Relaxed surfaces of VIr2Al8 (Immm)

Miller indices refer to the conventional cell with roughly a = 4.0 Å, b = 7.5 Å, c = 11.2 Å. A slab's termination, or an adsorbate's site, needn't be the most stable one. Unless it was free, the lattice is the bulk crystal's, which may come from another functional.

A (123) slab (40 Al, 10 Ir and 5 V atoms), relaxed in r2SCAN:
55
Lattice="6.9802 0 0 -1.7366 10.7435 0 0 0 23.8469" pbc="T T F"
Al 0.486 4.44 7.283
Al 1.709 9.028 7.307
Al 5.553 0.121 7.408
Al -0.09 7.2 7.355
Al 4.256 8.014 7.392
Ir 5.556 2.709 7.515
Al 0.887 1.539 7.566
Al 4.87 5.223 7.633
V 2.387 6.239 7.714
Al 3.063 3.296 7.85
Ir -0.891 9.697 7.845
Al 4.5 1.5 9.472
Ir -0.375 5.788 9.55
Al 0.929 10.344 9.511
Al -0.387 3.19 9.662
Al 1.487 7.571 9.66
V 3.419 9.305 9.749
Al 0.075 0.321 9.84
Al 1.968 4.741 9.808
Al 4.045 6.347 9.938
Al -1.101 8.267 9.886
Ir 1.946 2.106 9.962
Al 5.555 4.648 11.662
Ir 0.716 8.902 11.684
Al 3.741 2.7 11.756
Al 2.598 10.64 11.818
V 6.235 1.674 11.923
Al 0.662 6.269 11.885
Al 1.155 3.451 12.028
Al 3.091 7.822 11.962
Al 1.748 0.648 12.091
Ir 3.037 5.19 12.163
Al 5.178 9.443 12.185
Ir 3.543 1.242 13.885
Al -0.292 7.744 13.908
Al 5.414 3.027 14.007
Al 4.854 5.824 13.961
Al 1.785 9.35 14.039
V 0.334 4.786 14.098
Al 5.877 0.158 14.185
Al 2.266 6.52 14.187
Al 2.824 3.747 14.336
Ir 4.128 8.304 14.297
Al 0.989 1.848 14.375
Al 2.427 0.052 15.997
Ir 4.644 4.394 16.002
V 1.366 7.853 16.133
Al -1.117 8.868 16.214
Ir -0.067 0.638 16.331
Al 4.603 1.809 16.281
Al -0.064 3.227 16.439
Al 2.044 5.063 16.539
Al -0.503 6.077 16.455
Al 3.843 6.892 16.492
Al 3.267 9.652 16.564

A (110) slab (24 Al, 6 Ir and 3 V atoms), relaxed in r2SCAN:
33
Lattice="6.9802 0 0 -1.8699 6.7251 0 0 0 25.0577" pbc="T T F"
Al -0.012 6.568 7.451
Al 2.632 6.473 8.121
Al 5.478 4.168 8.16
Al 1.903 2.49 8.356
Ir 0.806 4.723 9.013
Ir 4.315 2.082 9.093
V 5.082 6.69 9.18
Al 3.348 4.436 9.623
Al -0.27 2.488 9.935
Al 2.482 0.428 10.02
Al 5.052 0.303 10.796
Al -1.055 4.937 10.8
Al 4.271 2.756 11.534
Al 1.506 4.846 11.529
Al 0.661 0.882 11.86
Ir 3.203 0.539 12.53
Ir -0.342 3.226 12.527
V 3.986 5.245 12.529
Al 2.2 2.883 13.198
Al 5.57 1.009 13.524
Al -0.515 5.644 13.529
Al 4.79 3.463 14.261
Al 2.046 5.554 14.258
Al 0.379 3.337 15.037
Al 3.131 1.277 15.123
Al 4.623 6.054 15.435
V 2.89 3.801 15.877
Ir 5.527 1.683 15.964
Ir 0.185 5.768 16.044
Al 0.958 1.275 16.701
Al 5.34 4.017 16.937
Al 2.494 6.322 16.898
Al 1.003 3.922 17.607

A (010) slab (24 Al, 6 Ir and 3 V atoms), relaxed in r2SCAN:
33
Lattice="3.9622 0 0 0 11.1153 0 0 0 25.358" pbc="T T F"
Al 0 1.581 7.622
Al 0 9.535 7.622
Al 1.981 0 7.781
Al 0 3.949 8.778
Al 0 7.167 8.778
Ir 1.981 2.255 8.9
Ir 1.981 8.861 8.9
V 1.981 5.558 9.177
Al 1.981 0 10.474
Al 0 1.821 10.604
Al 0 9.295 10.604
Al 1.981 3.81 11
Al 1.981 7.306 11
Al 0 5.558 11.245
V 0 0 12.679
Al 1.981 1.73 12.679
Ir 0 3.301 12.679
Ir 0 7.814 12.679
Al 1.981 9.386 12.679
Al 0 5.558 14.113
Al 1.981 3.81 14.358
Al 1.981 7.306 14.358
Al 0 1.821 14.754
Al 0 9.295 14.754
Al 1.981 0 14.884
V 1.981 5.558 16.181
Ir 1.981 2.255 16.458
Ir 1.981 8.861 16.458
Al 0 3.949 16.58
Al 0 7.167 16.58
Al 1.981 0 17.577
Al 0 1.581 17.736
Al 0 9.535 17.736

A (100) slab (48 Al, 12 Ir and 6 V atoms), relaxed in r2SCAN:
66
Lattice="7.4593 0 0 0 11.1153 0 0 0 24.4656" pbc="T T F"
Al 1.324 5.558 7.217
Al 6.136 5.558 7.217
Al 1.952 1.784 7.263
Al 5.508 1.784 7.263
Al 3.73 3.927 7.301
Al 3.73 7.189 7.301
Al 1.952 9.332 7.263
Al 5.508 9.332 7.263
Ir 0 3.373 7.385
Ir 0 7.742 7.385
V 0 0 7.494
Al 2.306 0 9.182
Al 5.154 0 9.182
Ir 3.73 2.225 9.221
Al 1.655 3.829 9.248
Al 5.805 3.829 9.248
Al 1.655 7.287 9.248
Al 5.805 7.287 9.248
Ir 3.73 8.891 9.221
Al 0 1.728 9.311
V 3.73 5.558 9.334
Al 0 9.387 9.311
Al 2.06 1.742 11.224
Al 5.4 1.742 11.224
Al 3.73 3.844 11.225
Al 3.73 7.271 11.225
Al 2.06 9.373 11.224
Al 5.4 9.373 11.224
V 0 0 11.287
Ir 0 3.341 11.281
Al 1.423 5.558 11.256
Al 6.037 5.558 11.256
Ir 0 7.774 11.281
Al 2.307 0 13.21
Al 5.152 0 13.21
Al 0 1.713 13.24
Ir 3.73 2.217 13.184
Al 1.67 3.815 13.242
Al 5.789 3.815 13.242
V 3.73 5.558 13.179
Al 1.67 7.3 13.242
Al 5.789 7.3 13.242
Ir 3.73 8.899 13.184
Al 0 9.402 13.24
V 0 0 15.132
Al 2.075 1.729 15.218
Al 5.384 1.729 15.218
Ir 0 3.333 15.245
Al 3.73 3.83 15.155
Al 3.73 7.286 15.155
Ir 0 7.782 15.245
Al 2.075 9.386 15.218
Al 5.384 9.386 15.218
Al 1.424 5.558 15.283
Al 6.035 5.558 15.283
V 3.73 5.558 16.972
Ir 3.73 2.184 17.081
Ir 3.73 8.931 17.081
Al 2.406 0 17.248
Al 5.053 0 17.248
Al 0 1.631 17.165
Al 1.778 3.774 17.203
Al 5.681 3.774 17.203
Al 1.778 7.341 17.203
Al 5.681 7.341 17.203
Al 0 9.484 17.165

A (121) slab (64 Al, 16 Ir and 8 V atoms), relaxed in r2SCAN:
88
Lattice="8.9511 0 0 -1.1625 13.9119 0 0 0 25.1127" pbc="T T F"
V 7.737 13.773 7.568
Al 5.765 4.658 7.757
Al 5.512 11.785 7.912
Al 4.719 1.188 8.099
Al 4.183 8.14 8.122
Al 1.244 13.283 8.107
Al -0.837 11.349 8.239
Ir 6.849 2.553 8.268
Al 8.46 4.646 8.253
Al 1.662 6.412 8.263
Ir 6.36 9.454 8.321
Al 0.313 2.076 8.798
Al -0.157 8.771 8.775
Al 2.377 3.864 8.881
Al 1.87 10.72 8.887
Al 6.53 6.983 9.012
Ir 4.076 5.825 9.088
Ir 3.514 12.766 9.112
Al 6.978 0.176 9.173
Al 4.799 3.225 9.723
Al 4.301 10.22 9.676
V 2.626 1.369 9.916
V 2.143 8.336 9.994
Al -0.861 13.246 10.15
Al -0.28 6.215 10.401
Al 7.224 2.533 10.7
Ir 0.531 3.822 10.732
Al 6.718 9.465 10.7
Ir -0.008 10.784 10.718
Al 4.51 7.683 10.807
Al 4.966 0.705 10.883
Al 2.289 5.823 10.943
Al 1.657 12.782 10.928
Al 5.021 5.183 11.488
Al 4.465 12.128 11.488
Al 2.32 10.273 11.645
Al 2.835 3.284 11.663
Ir 7.319 0.187 11.806
Al 0.668 1.45 11.763
Ir 6.772 7.14 11.805
Al 0.149 8.448 11.771
Al 6.983 11.654 12.221
Al 7.476 4.631 12.318
V 5.234 2.701 12.56
V 4.708 9.648 12.553
Al 2.466 7.718 12.795
Al 2.959 0.695 12.892
Al 0.842 3.902 13.342
Ir 3.17 5.21 13.308
Al 0.324 10.9 13.35
Ir 2.623 12.162 13.307
Al 7.107 9.065 13.449
Al 7.622 2.076 13.468
Al 5.478 0.221 13.624
Al 4.921 7.166 13.624
Al 7.653 6.526 14.169
Al 4.976 11.644 14.23
Al 7.123 13.479 14.185
Al 5.432 4.666 14.306
Ir 1 1.565 14.395
Al 3.225 2.884 14.413
Ir 0.46 8.527 14.381
Al 2.718 9.816 14.413
Al 1.271 6.134 14.711
Al 0.689 13.016 14.963
V 7.799 4.013 15.118
V 7.317 10.98 15.196
Al 5.641 2.129 15.437
Al 5.143 9.124 15.39
Al 2.964 12.173 15.939
Ir 5.866 6.524 16.024
Ir 5.266 13.495 16
Al 3.412 5.367 16.101
Al 8.073 1.629 16.226
Al 7.565 8.486 16.232
Al 1.148 3.579 16.338
Al 0.678 10.273 16.314
Ir 3.583 2.896 16.792
Al 8.28 5.937 16.85
Ir 3.093 9.796 16.845
Al 1.828 1.001 16.873
Al 1.482 7.704 16.86
Al 5.76 4.209 16.991
Al 5.223 11.161 17.014
Al 7.536 12.979 17.005
Al 4.431 0.564 17.201
Al 4.178 7.692 17.356
V 1.043 12.488 17.545
